Relaxed structures: Cd2MnHgTe4

In Cd2MnHgTe4, one Mn atom in 4 was replaced by Fe or Bi. All runs used one cell of 32 atoms, in which the atoms and the lattice relaxed.

Cd2MnHgTe4 (Pmm2), spin-polarized, relaxed in r2SCAN:
{"group": "Pmm2", "cell": {"a": 4.602, "b": 9.187, "c": 6.492}, "sites": [["Cd", "2h", 0.5, 0.2546, 0.4971], ["Hg", "1a", 0, 0, 0.9993], ["Mn", "1b", 0, 0.5, 0.9942], ["Te", "1c", 0.5, 0, 0.7426], ["Te", "1d", 0.5, 0.5, 0.7641], ["Te", "2g", 0, 0.2585, 0.2418]]}

Cd2MnHgTe4 (Pmm2), spin-polarized, relaxed in PBEsol:
{"group": "Pmm2", "cell": {"a": 4.54, "b": 9.065, "c": 6.396}, "sites": [["Cd", "2h", 0.5, 0.2564, 0.4973], ["Hg", "1a", 0, 0, 0.0005], ["Mn", "1b", 0, 0.5, 0.9927], ["Te", "1c", 0.5, 0, 0.7414], ["Te", "1d", 0.5, 0.5, 0.7707], ["Te", "2g", 0, 0.2615, 0.2393]]}

Cd2MnHgTe4 (Pmm2), spin-polarized, relaxed in r2SCAN+rVV10:
{"group": "Pmm2", "cell": {"a": 4.574, "b": 9.129, "c": 6.449}, "sites": [["Cd", "2h", 0.5, 0.2545, 0.4971], ["Hg", "1a", 0, 0, 0.9999], ["Mn", "1b", 0, 0.5, 0.9937], ["Te", "1c", 0.5, 0, 0.7428], ["Te", "1d", 0.5, 0.5, 0.7642], ["Te", "2g", 0, 0.2587, 0.2417]]}

Fe substituting for Mn in Cd2MnHgTe4 (Pmm2), 1 in 4, spin-polarized, relaxed in r2SCAN:
{"group": "Imm2", "cell": {"a": 9.196, "b": 18.353, "c": 12.926}, "sites": [["Cd", "8e", 0.2486, 0.378, 0.2532], ["Cd", "8e", 0.2493, 0.3772, 0.7497], ["Fe", "2b", 0, 0.5, 0.5061], ["Hg", "4d", 0, 0.2507, 0.0018], ["Hg", "4d", 0, 0.2513, 0.4972], ["Mn", "2a", 0, 0, 0.0026], ["Mn", "2a", 0, 0, 0.5024], ["Mn", "2b", 0, 0.5, 0.0026], ["Te", "4c", 0.2464, 0.5, 0.6144], ["Te", "4c", 0.2499, 0.5, 0.118], ["Te", "4d", 0, 0.1205, 0.3774], ["Te", "4d", 0, 0.1212, 0.8799], ["Te", "4d", 0, 0.3794, 0.8784], ["Te", "4d", 0, 0.3832, 0.3837], ["Te", "8e", 0.2492, 0.2489, 0.6291]]}

Fe substituting for Mn in Cd2MnHgTe4 (Pmm2), 1 in 4, spin-polarized, relaxed in PBEsol:
{"group": "Imm2", "cell": {"a": 9.054, "b": 18.09, "c": 12.759}, "sites": [["Cd", "8e", 0.2493, 0.3788, 0.253], ["Cd", "8e", 0.2493, 0.3785, 0.7496], ["Fe", "2b", 0, 0.5, 0.5037], ["Hg", "4d", 0, 0.2507, 0.0012], ["Hg", "4d", 0, 0.2513, 0.4968], ["Mn", "2a", 0, 0, 0.0055], ["Mn", "2a", 0, 0, 0.5028], ["Mn", "2b", 0, 0.5, 0.0037], ["Te", "4c", 0.2441, 0.5, 0.6108], ["Te", "4c", 0.2498, 0, 0.6148], ["Te", "4d", 0, 0.1191, 0.3787], ["Te", "4d", 0, 0.1193, 0.8822], ["Te", "4d", 0, 0.381, 0.8799], ["Te", "4d", 0, 0.3851, 0.3845], ["Te", "8e", 0.2489, 0.249, 0.6299]]}

Fe substituting for Mn in Cd2MnHgTe4 (Pmm2), 1 in 4, spin-polarized, relaxed in r2SCAN+rVV10:
{"group": "Imm2", "cell": {"a": 9.139, "b": 18.241, "c": 12.838}, "sites": [["Cd", "8e", 0.2486, 0.378, 0.2534], ["Cd", "8e", 0.249, 0.3771, 0.7496], ["Fe", "2b", 0, 0.5, 0.5065], ["Hg", "4d", 0, 0.2507, 0.0019], ["Hg", "4d", 0, 0.2511, 0.4964], ["Mn", "2a", 0, 0, 0.003], ["Mn", "2a", 0, 0, 0.5026], ["Mn", "2b", 0, 0.5, 0.0029], ["Te", "4c", 0.2464, 0.5, 0.6143], ["Te", "4c", 0.25, 0.5, 0.118], ["Te", "4d", 0, 0.1203, 0.3771], ["Te", "4d", 0, 0.1212, 0.8802], ["Te", "4d", 0, 0.3794, 0.8786], ["Te", "4d", 0, 0.3834, 0.3838], ["Te", "8e", 0.2487, 0.2488, 0.6289]]}

Bi substituting for Mn in Cd2MnHgTe4 (Pmm2), 1 in 4, spin-polarized, relaxed in r2SCAN:
{"group": "Imm2", "cell": {"a": 9.396, "b": 18.423, "c": 13.08}, "sites": [["Bi", "2b", 0, 0.5, 0.5125], ["Cd", "8e", 0.2433, 0.1265, 0.2589], ["Cd", "8e", 0.2448, 0.1221, 0.7453], ["Hg", "4d", 0, 0.2509, 0.9973], ["Hg", "4d", 0, 0.2524, 0.5134], ["Mn", "2a", 0, 0, 0.5022], ["Mn", "2a", 0, 0, 0.9926], ["Mn", "2b", 0, 0.5, 0.9996], ["Te", "4c", 0.2185, 0, 0.1305], ["Te", "4c", 0.249, 0.5, 0.1123], ["Te", "4d", 0, 0.1213, 0.8733], ["Te", "4d", 0, 0.1234, 0.3864], ["Te", "4d", 0, 0.3724, 0.3668], ["Te", "4d", 0, 0.3801, 0.8748], ["Te", "8e", 0.2449, 0.2486, 0.1276]]}

Bi substituting for Mn in Cd2MnHgTe4 (Pmm2), 1 in 4, spin-polarized, relaxed in PBEsol:
{"group": "Imm2", "cell": {"a": 9.215, "b": 18.265, "c": 12.888}, "sites": [["Bi", "2b", 0, 0.5, 0.5087], ["Cd", "8e", 0.2444, 0.1221, 0.7452], ["Cd", "8e", 0.2458, 0.1255, 0.2581], ["Hg", "4d", 0, 0.248, 0.5107], ["Hg", "4d", 0, 0.2504, 0.9928], ["Mn", "2a", 0, 0, 0.5053], ["Mn", "2a", 0, 0, 0.9932], ["Mn", "2b", 0, 0.5, 0.0028], ["Te", "4c", 0.2157, 0, 0.1292], ["Te", "4c", 0.249, 0.5, 0.1119], ["Te", "4d", 0, 0.1191, 0.8754], ["Te", "4d", 0, 0.1196, 0.387], ["Te", "4d", 0, 0.3693, 0.3684], ["Te", "4d", 0, 0.3827, 0.8784], ["Te", "8e", 0.2447, 0.2484, 0.1282]]}

Bi substituting for Mn in Cd2MnHgTe4 (Pmm2), 1 in 4, spin-polarized, relaxed in r2SCAN+rVV10:
{"group": "Imm2", "cell": {"a": 9.337, "b": 18.269, "c": 12.988}, "sites": [["Bi", "2b", 0, 0.5, 0.518], ["Cd", "8e", 0.2406, 0.1268, 0.2597], ["Cd", "8e", 0.245, 0.1221, 0.7446], ["Hg", "4d", 0, 0.2517, 0.9953], ["Hg", "4d", 0, 0.2564, 0.5141], ["Mn", "2a", 0, 0, 0.5023], ["Mn", "2a", 0, 0, 0.9917], ["Mn", "2b", 0, 0.5, 0.999], ["Te", "4c", 0.215, 0, 0.132], ["Te", "4c", 0.2486, 0.5, 0.1112], ["Te", "4d", 0, 0.1216, 0.8724], ["Te", "4d", 0, 0.125, 0.3895], ["Te", "4d", 0, 0.3741, 0.3662], ["Te", "4d", 0, 0.3805, 0.873], ["Te", "8e", 0.2437, 0.2484, 0.1269]]}
